Relaxed structures: I4/mmm SrGa4(101) on Fdd2 Au2O3(100)

3 cells of SrGa4(101) on 3 of Au2O3(100), with [13-1] along [01-3]; the film is strained by +0.2% and −2.7% in the plane and +1.7% along its normal. The learned potential PET-MAD placed the film on the substrate, for up to three pairs of terminations. DFT then relaxed up to 6 Å on each side of the interface, with the rest of the substrate held and the rest of the film rigid, and the same atoms of each slab alone.

The interface (54 Au, 36 Ga, 81 O and 9 Sr atoms), relaxed in r2SCAN+rVV10:
180
Lattice="5.7702 6.4309 0 -5.7702 6.4309 0 0 0 50.4" pbc="T T F"
Au 0.399 2.209 7.506
Au -1.524 8.64 7.506
Au 2.323 8.64 7.506
O -3.223 4.189 7.716
O 0.624 4.189 7.716
O -1.299 10.619 7.716
O 0.195 0.242 7.858
O -1.728 6.673 7.858
O 2.118 6.673 7.858
O -1.527 2.204 8.053
O -3.45 8.634 8.053
O 0.397 8.634 8.053
Au -1.886 3.916 9.181
Au 1.961 3.916 9.181
Au 0.037 10.347 9.181
Au -3.009 6.988 9.315
Au 0.838 6.988 9.315
Au 4.685 6.988 9.315
O -2.403 5.416 10.374
O 1.444 5.416 10.374
O -0.48 11.847 10.374
O -0.659 3.251 10.605
O -2.583 9.681 10.605
O 1.264 9.681 10.605
O -4.373 7.491 10.789
O -0.526 7.491 10.789
O 3.32 7.491 10.789
Au -4.85 5.862 11.836
Au -1.003 5.862 11.836
Au 2.844 5.862 11.836
Au -1.935 2.636 11.97
Au 1.911 2.636 11.97
Au -0.012 9.067 11.97
O -1.442 4.274 13.026
O 2.405 4.274 13.026
O 0.482 10.705 13.026
O -3.586 6.431 13.217
O 0.26 6.431 13.217
O 4.107 6.431 13.217
O 0.482 2.157 13.409
O -1.441 8.588 13.409
O 2.405 8.588 13.409
Au -0.022 3.803 14.452
Au -1.945 10.234 14.452
Au 1.902 10.234 14.452
Au -4.83 7.019 14.618
Au -0.983 7.019 14.618
Au 2.864 7.019 14.618
O -4.327 5.373 15.661
O -0.48 5.373 15.661
O 3.367 5.372 15.661
O -2.625 3.215 15.853
O 1.222 3.215 15.853
O -0.701 9.646 15.853
O -0.48 1.058 16.045
O -2.403 7.489 16.045
O 1.444 7.489 16.045
Au -2.907 5.843 17.087
Au 0.94 5.843 17.087
Au 4.787 5.843 17.087
Au -0.022 2.628 17.254
Au -1.945 9.059 17.254
Au 1.902 9.059 17.254
O -3.365 4.274 18.297
O 0.482 4.274 18.297
O -1.441 10.705 18.297
O -5.51 6.431 18.488
O -1.663 6.431 18.488
O 2.184 6.431 18.488
O -1.442 2.157 18.68
O -3.365 8.588 18.68
O 0.482 8.588 18.68
Au -1.945 3.803 19.723
Au 1.902 3.803 19.723
Au -0.021 10.234 19.723
Au -2.907 7.019 19.889
Au 0.94 7.019 19.889
Au 4.787 7.018 19.889
O -2.403 5.373 20.932
O 1.444 5.373 20.932
O -0.48 11.803 20.932
O -0.701 3.215 21.124
O -2.625 9.646 21.124
O 1.222 9.646 21.124
O -4.327 7.489 21.316
O -0.48 7.489 21.316
O 3.367 7.489 21.316
Au -4.83 5.843 22.358
Au -0.983 5.843 22.358
Au 2.864 5.843 22.358
Au -1.945 2.628 22.525
Au 1.902 2.628 22.525
Au -0.022 9.059 22.525
O -1.442 4.274 23.568
O 2.405 4.274 23.568
O 0.482 10.705 23.568
O -3.586 6.431 23.759
O 0.26 6.431 23.759
O 4.107 6.431 23.759
O 0.482 2.157 23.951
O -1.441 8.588 23.951
O 2.405 8.588 23.951
Au -0.042 3.816 24.988
Au -1.978 10.221 24.972
Au 1.902 10.232 25.002
Au -4.789 7.03 25.154
Au -0.98 6.976 25.177
Au 2.869 7.029 25.16
O -0.537 5.334 26.156
O -4.282 5.391 26.218
O 3.363 5.39 26.181
O -2.693 3.178 26.443
O 1.257 3.311 26.37
O -0.807 9.575 26.372
O -0.409 1.053 26.571
O -2.335 7.373 26.713
O 1.502 7.422 26.675
Au 4.807 5.826 27.57
Au -2.915 5.744 27.73
Au 0.097 2.568 27.77
Au -1.963 8.998 27.837
Au 1.777 9.053 27.792
Au 1.226 5.809 27.857
O -1.628 10.769 28.722
O 0.708 4.117 28.92
O -3.509 4.197 28.862
O -5.365 6.161 28.953
O -1.21 1.888 29.163
O -1.734 6.124 29.264
O 0.407 8.605 29.363
Ga -0.608 4.858 29.948
O -2.423 8.746 30.003
Ga 1.49 7.204 30.068
Ga -0.845 9.844 30.165
Ga -0.353 0.706 30.301
Au -2.355 3.189 30.632
Au 1.178 11.217 30.906
Au 1.439 2.553 31.012
O 0.26 6.044 31.127
Sr -2.118 6.916 31.515
Ga -0.822 11.744 32.22
Ga -0.635 2.691 32.324
Sr 1.717 5.174 32.812
Sr 1.876 9.433 33.242
Ga -1.409 9.468 33.968
Ga 4.373 7.236 34.092
Ga -1.387 5.097 34.227
Ga -0.165 7.288 34.653
Ga -0.074 11.588 34.742
Ga -0.076 2.959 34.789
Ga 2.288 2.918 35.468
Ga 2.228 7.229 35.544
Ga -3.522 5.203 35.61
Ga -2.194 2.993 36.231
Ga 3.575 5.073 36.216
Ga -2.159 7.286 36.239
Sr 0.325 0.842 37.217
Sr 0.325 5.13 37.217
Sr 0.325 9.417 37.217
Ga -3.034 5.132 38.245
Ga 2.737 7.276 38.245
Ga -3.034 9.42 38.245
Ga -1.7 2.99 38.799
Ga 4.07 5.134 38.799
Ga -1.7 7.277 38.799
Ga 0.603 2.982 39.746
Ga 0.603 7.269 39.746
Ga 0.603 11.556 39.746
Ga 1.956 5.13 40.296
Ga -3.814 7.273 40.296
Ga 1.956 9.417 40.296
Sr -1.27 5.128 41.498
Sr 4.501 7.272 41.498
Sr -1.27 9.415 41.498
Ga 1.134 2.983 42.398
Ga 1.134 7.271 42.398
Ga 1.134 11.558 42.398
Ga 2.345 5.129 42.883
Ga -3.425 7.273 42.883
Ga 2.345 9.416 42.883

The strained slab of I4/mmm SrGa4(101) alone (36 Ga and 9 Sr atoms), relaxed in r2SCAN+rVV10:
45
Lattice="5.7702 6.4309 0 -5.7702 6.4309 0 0 0 25.6" pbc="T T F"
Ga 3.939 7.265 7.157
Ga -1.704 5.111 7.269
Ga -1.697 9.417 7.274
Ga -0.598 2.932 7.632
Ga -0.552 7.262 7.551
Ga -0.599 11.598 7.634
Sr 1.817 9.422 8.55
Sr 1.817 5.112 8.552
Sr -3.929 7.267 8.567
Ga 4.318 7.269 9.795
Ga -1.46 5.119 9.876
Ga -1.46 9.423 9.882
Ga -0.071 2.977 10.238
Ga -0.079 7.271 10.2
Ga -0.07 11.564 10.239
Ga 2.19 7.267 11.245
Ga 2.178 2.981 11.28
Ga -3.59 5.121 11.279
Ga -2.225 2.977 11.772
Ga 3.544 5.126 11.772
Ga -2.224 7.267 11.774
Sr 0.231 0.837 12.831
Sr 0.231 5.124 12.831
Sr 0.231 9.412 12.831
Ga 2.643 2.984 13.859
Ga -3.127 5.127 13.859
Ga 2.643 7.271 13.859
Ga -1.794 2.985 14.412
Ga 3.976 5.129 14.412
Ga -1.794 7.272 14.412
Ga 0.509 2.977 15.36
Ga 0.509 7.264 15.36
Ga 0.509 11.551 15.36
Ga 1.862 5.124 15.91
Ga -3.908 7.268 15.91
Ga 1.862 9.412 15.91
Sr -1.364 5.123 17.112
Sr 4.407 7.266 17.112
Sr -1.364 9.41 17.112
Ga 1.04 2.978 18.012
Ga 1.041 7.265 18.012
Ga 1.041 11.553 18.012
Ga 2.251 5.124 18.497
Ga -3.519 7.268 18.497
Ga 2.251 9.411 18.497

The interface (54 Au, 36 Ga, 81 O and 9 Sr atoms), relaxed in r2SCAN+rVV10:
180
Lattice="5.7702 6.4309 0 -5.7702 6.4309 0 0 0 48" pbc="T T F"
Au 0.399 2.209 6.755
Au -1.524 8.64 6.755
Au 2.323 8.64 6.755
O -3.223 4.189 6.965
O 0.624 4.189 6.965
O -1.299 10.619 6.965
O 0.195 0.242 7.107
O -1.728 6.673 7.107
O 2.118 6.673 7.107
O -1.527 2.204 7.302
O -3.45 8.634 7.302
O 0.397 8.634 7.302
Au -1.886 3.916 8.429
Au 1.961 3.916 8.429
Au 0.037 10.347 8.429
Au -3.009 6.988 8.564
Au 0.838 6.988 8.564
Au 4.685 6.988 8.564
O -2.403 5.416 9.623
O 1.444 5.416 9.623
O -0.48 11.847 9.623
O -0.659 3.251 9.854
O -2.583 9.681 9.854
O 1.264 9.681 9.854
O -4.373 7.491 10.038
O -0.526 7.491 10.038
O 3.32 7.491 10.038
Au -4.85 5.862 11.085
Au -1.003 5.862 11.085
Au 2.844 5.862 11.085
Au -1.935 2.636 11.219
Au 1.911 2.636 11.219
Au -0.012 9.067 11.219
O -1.442 4.274 12.275
O 2.405 4.274 12.275
O 0.482 10.705 12.275
O -3.586 6.431 12.466
O 0.26 6.431 12.466
O 4.107 6.431 12.466
O 0.482 2.157 12.658
O -1.441 8.588 12.658
O 2.405 8.588 12.658
Au -0.022 3.803 13.701
Au -1.945 10.234 13.701
Au 1.902 10.234 13.701
Au -4.83 7.019 13.867
Au -0.983 7.019 13.867
Au 2.864 7.019 13.867
O -4.327 5.373 14.91
O -0.48 5.373 14.91
O 3.367 5.372 14.91
O -2.625 3.215 15.102
O 1.222 3.215 15.102
O -0.701 9.646 15.102
O -0.48 1.058 15.294
O -2.403 7.489 15.294
O 1.444 7.489 15.294
Au -2.907 5.843 16.336
Au 0.94 5.843 16.336
Au 4.787 5.843 16.336
Au -0.022 2.628 16.503
Au -1.945 9.059 16.503
Au 1.902 9.059 16.503
O -3.365 4.274 17.546
O 0.482 4.274 17.546
O -1.441 10.705 17.546
O -5.51 6.431 17.737
O -1.663 6.431 17.737
O 2.184 6.431 17.737
O -1.442 2.157 17.929
O -3.365 8.588 17.929
O 0.482 8.588 17.929
Au -1.945 3.803 18.972
Au 1.902 3.803 18.972
Au -0.021 10.234 18.972
Au -2.907 7.019 19.138
Au 0.94 7.019 19.138
Au 4.787 7.018 19.138
O -2.403 5.373 20.181
O 1.444 5.373 20.181
O -0.48 11.803 20.181
O -0.701 3.215 20.373
O -2.625 9.646 20.373
O 1.222 9.646 20.373
O -4.327 7.489 20.565
O -0.48 7.489 20.565
O 3.367 7.489 20.565
Au -4.83 5.843 21.607
Au -0.983 5.843 21.607
Au 2.864 5.843 21.607
Au -1.945 2.628 21.774
Au 1.902 2.628 21.774
Au -0.022 9.059 21.774
O -1.442 4.274 22.817
O 2.405 4.274 22.817
O 0.482 10.705 22.817
O -3.586 6.431 23.008
O 0.26 6.431 23.008
O 4.107 6.431 23.008
O 0.482 2.157 23.2
O -1.441 8.588 23.2
O 2.405 8.588 23.2
Au -0.011 3.801 24.224
Au 1.817 10.219 24.228
Au -1.932 10.25 24.253
Au -4.899 6.969 24.382
Au -0.988 7.025 24.389
Au 2.906 7.03 24.426
O -4.67 5.274 25.317
O -0.495 5.395 25.424
O 3.433 5.396 25.484
O 1.223 3.164 25.619
O -2.751 3.243 25.684
O -0.738 9.669 25.684
O -2.382 7.441 25.817
O 1.488 7.457 25.87
O -0.441 0.961 25.964
Au 0.861 5.841 26.868
Au -3.056 5.856 26.905
Au -0.071 2.624 26.986
Au -2.025 8.982 26.997
Au 1.755 9.083 27.044
Au 4.749 5.813 27.097
O 0.111 4.357 27.959
O -3.655 4.299 28.161
O -1.559 10.573 28.179
O -3.349 8.271 28.347
Ga -1.748 4.447 28.41
O 2.135 6.154 28.366
O -1.533 2.511 28.453
O 0.489 8.476 28.596
O 5.556 6.418 28.93
Ga 1.818 7.54 29.497
Ga -0.455 9.798 29.558
O -1.611 5.867 29.659
Ga -2.378 7.6 29.699
Ga -1.013 1.383 29.869
Au 2.763 4.665 30.011
Au 0.859 11.719 30.572
Au 0.533 3.161 30.823
Ga -0.926 5.202 31.257
Ga -2.235 9.333 31.602
Ga 2.891 7.687 31.693
Ga -4.217 7.509 31.813
Ga 1.237 9.58 31.903
Ga 1.465 5.568 31.957
Ga -3.081 5.285 32.511
Sr 4.775 5.373 33.244
Sr -0.886 3.086 33.527
Sr -0.731 7.471 33.565
Ga -4.179 7.476 34.396
Ga 1.6 5.274 34.486
Ga 1.541 9.663 34.464
Ga 2.807 7.486 35.045
Ga -2.894 9.585 34.97
Ga -2.908 5.353 35.084
Ga -0.586 1.029 36.002
Ga -0.586 5.316 36.002
Ga -0.586 9.603 36.002
Ga 0.732 3.176 36.549
Ga 0.732 7.464 36.549
Ga 0.732 11.751 36.549
Sr -2.612 3.184 37.589
Sr 3.158 5.327 37.589
Sr -2.612 7.471 37.589
Ga -0.239 1.04 38.606
Ga -0.239 5.328 38.606
Ga -0.239 9.615 38.606
Ga 1.12 3.185 39.145
Ga -4.651 5.329 39.145
Ga 1.12 7.473 39.145
Ga -2.272 5.328 40.214
Ga 3.499 7.471 40.214
Ga -2.272 9.615 40.214
Ga -1.042 3.184 40.912
Ga 4.728 5.328 40.912
Ga -1.042 7.471 40.912
Sr 1.357 5.329 41.484
Sr -4.413 7.473 41.484
Sr 1.357 9.616 41.484

The strained slab of I4/mmm SrGa4(101) alone (36 Ga and 9 Sr atoms), relaxed in r2SCAN+rVV10:
45
Lattice="5.7702 6.4309 0 -5.7702 6.4309 0 0 0 25.6" pbc="T T F"
Ga -2.756 3.447 7.281
Ga 3.014 5.591 7.281
Ga -2.756 7.734 7.281
Ga -1.589 5.59 7.713
Ga 4.181 7.734 7.713
Ga -1.589 9.877 7.713
Ga 0.784 1.294 8.478
Ga 0.784 5.581 8.479
Ga 0.784 9.869 8.478
Ga 2.114 3.439 9.304
Ga -3.656 5.583 9.304
Ga 2.114 7.727 9.304
Sr -1.13 3.442 10.31
Sr 4.64 5.586 10.31
Sr -1.13 7.729 10.31
Ga 1.307 5.588 11.201
Ga -4.463 7.731 11.2
Ga 1.307 9.875 11.201
Ga 2.619 3.445 11.879
Ga -3.151 5.589 11.88
Ga 2.619 7.733 11.879
Ga -0.808 1.294 12.821
Ga -0.808 5.581 12.821
Ga -0.808 9.868 12.821
Ga 0.509 3.441 13.368
Ga 0.51 7.728 13.368
Ga 0.509 12.016 13.368
Sr -2.834 3.449 14.408
Sr 2.936 5.592 14.408
Sr -2.834 7.736 14.408
Ga -0.461 1.305 15.424
Ga -0.461 5.593 15.424
Ga -0.461 9.88 15.424
Ga 0.897 3.45 15.964
Ga -4.873 5.594 15.964
Ga 0.897 7.737 15.964
Ga -2.494 5.592 17.033
Ga 3.276 7.736 17.033
Ga -2.494 9.88 17.033
Ga -1.264 3.449 17.73
Ga 4.506 5.593 17.73
Ga -1.264 7.736 17.73
Sr 1.135 1.307 18.302
Sr 1.135 5.594 18.302
Sr 1.135 9.881 18.302

The interface (54 Au, 36 Ga, 81 O and 9 Sr atoms), relaxed in r2SCAN+rVV10:
180
Lattice="5.7702 6.4309 0 -5.7702 6.4309 0 0 0 50.4" pbc="T T F"
Au 0.399 2.209 7.594
Au -1.524 8.64 7.594
Au 2.323 8.64 7.594
O -3.223 4.189 7.805
O 0.624 4.189 7.805
O -1.299 10.619 7.805
O 0.195 0.242 7.946
O -1.728 6.673 7.946
O 2.118 6.673 7.946
O -1.527 2.204 8.142
O -3.45 8.634 8.142
O 0.397 8.634 8.142
Au -1.886 3.916 9.269
Au 1.961 3.916 9.269
Au 0.037 10.347 9.269
Au -3.009 6.988 9.403
Au 0.838 6.988 9.403
Au 4.685 6.988 9.403
O -2.403 5.416 10.463
O 1.444 5.416 10.463
O -0.48 11.847 10.463
O -0.659 3.251 10.693
O -2.583 9.681 10.693
O 1.264 9.681 10.693
O -4.373 7.491 10.877
O -0.526 7.491 10.877
O 3.32 7.491 10.877
Au -4.85 5.862 11.925
Au -1.003 5.862 11.925
Au 2.844 5.862 11.925
Au -1.935 2.636 12.058
Au 1.911 2.636 12.058
Au -0.012 9.067 12.058
O -1.442 4.274 13.114
O 2.405 4.274 13.114
O 0.482 10.705 13.114
O -3.586 6.431 13.306
O 0.26 6.431 13.306
O 4.107 6.431 13.306
O 0.482 2.157 13.497
O -1.441 8.588 13.497
O 2.405 8.588 13.497
Au -0.022 3.803 14.54
Au -1.945 10.234 14.54
Au 1.902 10.234 14.54
Au -4.83 7.019 14.707
Au -0.983 7.019 14.707
Au 2.864 7.019 14.707
O -4.327 5.373 15.749
O -0.48 5.373 15.749
O 3.367 5.372 15.749
O -2.625 3.215 15.941
O 1.222 3.215 15.941
O -0.701 9.646 15.941
O -0.48 1.058 16.133
O -2.403 7.489 16.133
O 1.444 7.489 16.133
Au -2.907 5.843 17.175
Au 0.94 5.843 17.175
Au 4.787 5.843 17.175
Au -0.022 2.628 17.342
Au -1.945 9.059 17.342
Au 1.902 9.059 17.342
O -3.365 4.274 18.385
O 0.482 4.274 18.385
O -1.441 10.705 18.385
O -5.51 6.431 18.577
O -1.663 6.431 18.577
O 2.184 6.431 18.577
O -1.442 2.157 18.768
O -3.365 8.588 18.768
O 0.482 8.588 18.768
Au -1.945 3.803 19.811
Au 1.902 3.803 19.811
Au -0.021 10.234 19.811
Au -2.907 7.019 19.978
Au 0.94 7.019 19.978
Au 4.787 7.018 19.978
O -2.403 5.373 21.02
O 1.444 5.373 21.02
O -0.48 11.803 21.02
O -0.701 3.215 21.212
O -2.625 9.646 21.212
O 1.222 9.646 21.212
O -4.327 7.489 21.404
O -0.48 7.489 21.404
O 3.367 7.489 21.404
Au -4.83 5.843 22.446
Au -0.983 5.843 22.446
Au 2.864 5.843 22.446
Au -1.945 2.628 22.613
Au 1.902 2.628 22.613
Au -0.022 9.059 22.613
O -1.442 4.274 23.656
O 2.405 4.274 23.656
O 0.482 10.705 23.656
O -3.586 6.431 23.848
O 0.26 6.431 23.848
O 4.107 6.431 23.848
O 0.482 2.157 24.039
O -1.441 8.588 24.039
O 2.405 8.588 24.039
Au 1.92 10.246 25.031
Au -0.045 3.803 25.117
Au -1.957 10.243 25.07
Au -0.967 7.017 25.227
Au 2.86 6.982 25.247
Au -4.76 7.058 25.287
O 3.293 5.338 26.233
O -4.246 5.392 26.244
O -0.475 5.413 26.334
O -0.575 9.658 26.346
O -2.662 3.23 26.459
O 1.151 3.268 26.559
O -2.296 7.428 26.704
O 1.421 7.47 26.663
O -0.192 1.023 26.977
Au -2.852 5.736 27.71
Au 0.889 5.92 27.795
Au -1.62 8.925 27.829
Au 1.743 9.115 27.788
Au 5.146 5.797 28.01
Au 0.189 2.599 28.131
O -3.535 4.258 28.891
O -1.158 10.571 29.04
O 0.585 4.325 29.124
Au 2.618 4.219 29.269
O -1.779 6.217 29.282
O 2.264 6.22 29.293
O 0.682 8.405 29.402
O -2.926 8.679 29.372
O -0.373 1.905 30.065
Sr -4.178 6.726 30.156
Sr 2.927 8.472 30.243
Au -1.401 4.901 30.825
Au -0.514 9.246 30.931
Sr 1.465 5.474 31.564
Ga -0.331 2.782 31.795
O -4.83 5.456 32.085
Ga -0.865 11.673 32.313
Ga -0.464 7.598 32.789
Ga -1.904 9.546 33.101
Ga -1.641 5.322 33.213
Ga 4.065 7.489 33.158
Ga 1.452 2.978 33.654
Ga -4.074 5.234 33.79
Ga 1.698 7.483 34.005
Ga 0.322 0.908 34.727
Ga 0.388 5.175 34.724
Ga 0.285 9.613 34.658
Sr -2.235 3.159 35.639
Sr 3.531 5.273 35.607
Sr -2.278 7.429 35.61
Ga 1.051 3.128 36.563
Ga -4.731 5.311 36.623
Ga 1.06 7.435 36.592
Ga -0.289 1.011 37.224
Ga -0.289 5.298 37.224
Ga -0.289 9.586 37.224
Ga -2.624 5.287 38.135
Ga 3.146 7.431 38.135
Ga -2.624 9.574 38.135
Ga 1.84 5.289 38.826
Ga -3.931 7.433 38.826
Ga 1.84 9.576 38.826
Sr -0.581 3.149 39.726
Sr -0.581 7.436 39.726
Sr -0.581 11.723 39.726
Ga 2.65 3.147 40.731
Ga -3.12 5.29 40.731
Ga 2.65 7.434 40.731
Ga 1.321 5.29 41.568
Ga -4.45 7.433 41.568
Ga 1.321 9.577 41.568
Ga -1.049 5.297 42.32
Ga 4.721 7.441 42.32
Ga -1.049 9.584 42.32
Ga -2.24 3.153 42.738
Ga 3.531 5.297 42.738
Ga -2.24 7.441 42.738

The strained slab of I4/mmm SrGa4(101) alone (36 Ga and 9 Sr atoms), relaxed in r2SCAN+rVV10:
45
Lattice="5.7702 6.4309 0 -5.7702 6.4309 0 0 0 25.6" pbc="T T F"
Sr 1.763 5.296 7.282
Sr -4.007 7.439 7.282
Sr 1.763 9.583 7.282
Ga -0.623 3.153 7.845
Ga -0.623 7.44 7.846
Ga -0.623 11.728 7.846
Ga -1.803 5.297 8.587
Ga 3.967 7.441 8.587
Ga -1.803 9.584 8.587
Ga 1.572 3.15 9.611
Ga -4.198 5.294 9.611
Ga 1.572 7.437 9.611
Ga 0.237 1.006 10.21
Ga 0.237 5.294 10.21
Ga 0.237 9.581 10.21
Sr -2.184 3.151 11.182
Sr 3.586 5.295 11.182
Sr -2.185 7.438 11.182
Ga 1.168 3.155 12.206
Ga -4.602 5.298 12.206
Ga 1.168 7.442 12.206
Ga -0.156 1.012 12.794
Ga -0.156 5.3 12.794
Ga -0.156 9.587 12.794
Ga -2.491 5.288 13.705
Ga 3.279 7.432 13.705
Ga -2.491 9.575 13.705
Ga 1.973 5.29 14.396
Ga -3.797 7.434 14.396
Ga 1.973 9.577 14.396
Sr -0.447 3.15 15.296
Sr -0.447 7.437 15.296
Sr -0.447 11.724 15.296
Ga 2.784 3.148 16.301
Ga -2.987 5.291 16.301
Ga 2.784 7.435 16.301
Ga 1.454 5.291 17.138
Ga -4.316 7.434 17.138
Ga 1.454 9.578 17.138
Ga -0.916 5.298 17.89
Ga 4.854 7.442 17.89
Ga -0.916 9.585 17.89
Ga -2.106 3.155 18.308
Ga 3.664 5.298 18.308
Ga -2.106 7.442 18.308
